Relaxed structures: P63/mmc BaAgP(0001) on I4/mmm Bi2O2Te(103)

6 cells of BaAgP(0001) on 3 of Bi2O2Te(103), with [1-210] along [3-1-1]; the film is strained by +1.6% and −2.0% in the plane and +0.3% along its normal. The learned potential PET-MAD placed the film on the substrate, for up to three pairs of terminations. DFT then relaxed up to 6 Å on each side of the interface, with the rest of the substrate held and the rest of the film rigid, and the same atoms of each slab alone.

The strained slab of P63/mmc BaAgP(0001) alone (30 Ag, 30 Ba and 30 P atoms), relaxed in r2SCAN+rVV10:
90
Lattice="1.9898 8.714 0 -11.939 0 0 0 0 34.56" pbc="T T F"
Ba -11.528 1.763 6.552
Ba -2.905 4.667 6.552
Ba -6.222 7.572 6.552
P -2.162 2.206 8.246
Ag -4.846 2.56 8.196
P -5.479 5.111 8.246
Ag -8.163 5.465 8.196
P -8.795 8.016 8.246
Ag 0.461 8.368 8.196
Ag -8.949 1.321 8.45
Ag -0.327 4.225 8.451
Ag -3.643 7.13 8.45
P -6.528 0.722 8.564
P -9.844 3.627 8.565
P -1.221 6.532 8.565
Ba -3.924 0.306 10.576
Ba 0.341 1.692 10.628
Ba -7.24 3.211 10.577
Ba -2.975 4.596 10.629
Ba 1.382 6.115 10.577
Ba -6.291 7.501 10.629
Ag -6.496 0.75 12.837
P -9.037 1.227 12.835
Ag -2.184 2.203 12.837
P -4.726 2.679 12.835
Ag -9.812 3.655 12.837
P -0.414 4.131 12.835
Ag -5.501 5.107 12.837
P -8.042 5.584 12.835
Ag -1.19 6.56 12.837
P -3.731 7.036 12.835
Ag -8.817 8.012 12.837
P 0.58 8.488 12.835
Ba -3.952 0.266 15.058
Ba 0.359 1.718 15.058
Ba -7.268 3.171 15.058
Ba -2.957 4.623 15.058
Ba 1.354 6.075 15.058
Ba -6.274 7.528 15.058
P -6.493 0.76 17.281
Ag -9.037 1.235 17.279
P -2.182 2.212 17.281
Ag -4.726 2.687 17.279
P -9.809 3.665 17.281
Ag -0.414 4.139 17.279
P -5.498 5.117 17.281
Ag -8.042 5.592 17.279
P -1.187 6.569 17.281
Ag -3.731 7.044 17.279
P -8.815 8.022 17.281
Ag 0.581 8.496 17.279
Ba -3.952 0.267 19.502
Ba 0.359 1.719 19.502
Ba -7.268 3.172 19.502
Ba -2.957 4.624 19.502
Ba 1.354 6.076 19.502
Ba -6.273 7.529 19.502
Ag -6.496 0.75 21.726
P -9.037 1.227 21.724
Ag -2.184 2.203 21.726
P -4.726 2.679 21.724
Ag -9.812 3.655 21.726
P -0.414 4.131 21.724
Ag -5.501 5.107 21.726
P -8.042 5.584 21.724
Ag -1.19 6.56 21.726
P -3.731 7.036 21.724
Ag -8.817 8.012 21.726
P 0.58 8.488 21.724
Ba -3.975 0.234 23.935
Ba -7.291 3.139 23.935
Ba 1.332 6.044 23.935
Ba 0.384 1.757 23.962
Ba -2.932 4.662 23.962
Ba -6.249 7.567 23.962
P -2.22 2.174 25.969
P -5.537 5.079 25.969
P -8.853 7.984 25.969
Ag -4.632 2.78 26.095
Ag -7.948 5.684 26.095
Ag 0.674 8.589 26.095
P -6.487 0.746 26.293
P -9.803 3.65 26.293
P -1.18 6.555 26.293
Ag -9.165 1.1 26.366
Ag -0.543 4.005 26.366
Ag -3.859 6.909 26.366
Ba -3.903 0.313 28.002
Ba -7.219 3.217 28.002
Ba -10.536 6.122 28.002
